Relaxed structures: Pm-3m CoAl(100) on Fm-3m CaS(100)

2 cells of CoAl(100) on 1 of CaS(100), with [01-1] along [011]; the film is strained by +0.9% and +0.9% in the plane and −0.3% along its normal. The learned potential PET-MAD placed the film on the substrate, for up to three pairs of terminations. DFT then relaxed up to 6 Å on each side of the interface, with the rest of the substrate held and the rest of the film rigid, and the same atoms of each slab alone.

The interface (10 Al, 7 Ca, 10 Co and 7 S atoms), relaxed in r2SCAN+rVV10:
34
Lattice="4.0193 0 0 0 4.0193 0 0 0 44.8" pbc="T T F"
S 2.013 2.008 6.611
Ca 0.003 4.017 6.692
Ca 2.012 2.009 9.451
S 0.001 4.019 9.486
Ca 0 0 12.308
S 2.01 2.01 12.308
S 0 0 15.151
Ca 2.01 2.01 15.151
Ca 0 0 17.993
S 2.01 2.01 17.993
S 0.002 0.001 20.801
Ca 2.011 2.01 20.841
Ca 0.001 4.017 23.581
S 2.014 2.011 23.788
Co 2.91 1.135 25.773
Co 1.139 2.906 25.773
Al 0.963 0.959 27.043
Al 3.088 3.084 27.042
Co 3.018 1.029 28.497
Co 1.034 3.014 28.497
Al 1.016 1.012 29.871
Al 3.036 3.031 29.871
Co 3.031 1.017 31.291
Co 1.021 3.026 31.291
Al 1.021 1.017 32.696
Al 3.031 3.026 32.696
Co 3.032 1.016 34.091
Co 1.022 3.026 34.091
Al 1.021 1.016 35.473
Al 3.031 3.025 35.473
Co 3.03 1.015 36.924
Co 1.02 3.025 36.924
Al 1.019 1.016 38.231
Al 3.029 3.026 38.231

The strained slab of Pm-3m CoAl(100) alone (10 Al and 10 Co atoms), relaxed in r2SCAN+rVV10:
20
Lattice="4.0193 0 0 0 4.0193 0 0 0 25.6" pbc="T T F"
Co 3.036 1.018 6.579
Co 1.025 3.028 6.579
Al 1.026 1.018 7.808
Al 3.035 3.028 7.808
Co 3.035 1.018 9.276
Co 1.026 3.028 9.276
Al 1.026 1.018 10.64
Al 3.035 3.028 10.64
Co 3.035 1.018 12.061
Co 1.026 3.028 12.061
Al 1.026 1.018 13.466
Al 3.035 3.028 13.466
Co 3.036 1.018 14.861
Co 1.027 3.028 14.861
Al 1.026 1.017 16.243
Al 3.035 3.027 16.243
Co 3.035 1.016 17.694
Co 1.025 3.026 17.694
Al 1.024 1.018 19.001
Al 3.033 3.027 19.001
